Relaxed crystal structures

Ga2O3 (C2/m), no spin, relaxed in r2SCAN:
{"group": "C2/m", "cell": {"a": 12.255, "b": 3.039, "c": 5.808, "beta": 103.81}, "sites": [["Ga", "4i", 0.0905, 0, 0.7948], ["Ga", "4i", 0.6587, 0, 0.3145], ["O", "4i", 0.1642, 0, 0.1092], ["O", "4i", 0.1733, 0, 0.5635], ["O", "4i", 0.4963, 0, 0.2562]]}

Ag2Ti6O13 (C2/m), no spin, relaxed in r2SCAN:
{"group": "C2/m", "cell": {"a": 14.973, "b": 3.721, "c": 9.213, "beta": 97.27}, "sites": [["Ag", "4i", 0.4719, 0, 0.3332], ["Ti", "4i", 0.1121, 0, 0.0974], ["Ti", "4i", 0.1658, 0, 0.438], ["Ti", "4i", 0.2285, 0, 0.7741], ["O", "2a", 0, 0, 0], ["O", "4i", 0.2394, 0, 0.2499], ["O", "4i", 0.067, 0, 0.3021], ["O", "4i", 0.298, 0, 0.5673], ["O", "4i", 0.1257, 0, 0.6206], ["O", "4i", 0.358, 0, 0.8732], ["O", "4i", 0.1699, 0, 0.9256]]}

MgSeO4 (Cmcm), no spin, relaxed in r2SCAN:
{"group": "Cmcm", "cell": {"a": 5.441, "b": 8.197, "c": 6.505}, "sites": [["Mg", "4a", 0, 0, 0], ["Se", "4c", 0, 0.3517, 0.25], ["O", "8f", 0, 0.2444, 0.0407], ["O", "8g", 0.2473, 0.4716, 0.25]]}

MgSO4 (Cmcm), no spin, relaxed in r2SCAN:
{"group": "Cmcm", "cell": {"a": 5.184, "b": 7.899, "c": 6.465}, "sites": [["Mg", "4a", 0, 0, 0], ["S", "4c", 0, 0.351, 0.25], ["O", "8f", 0, 0.2492, 0.0622], ["O", "8g", 0.2346, 0.4622, 0.25]]}
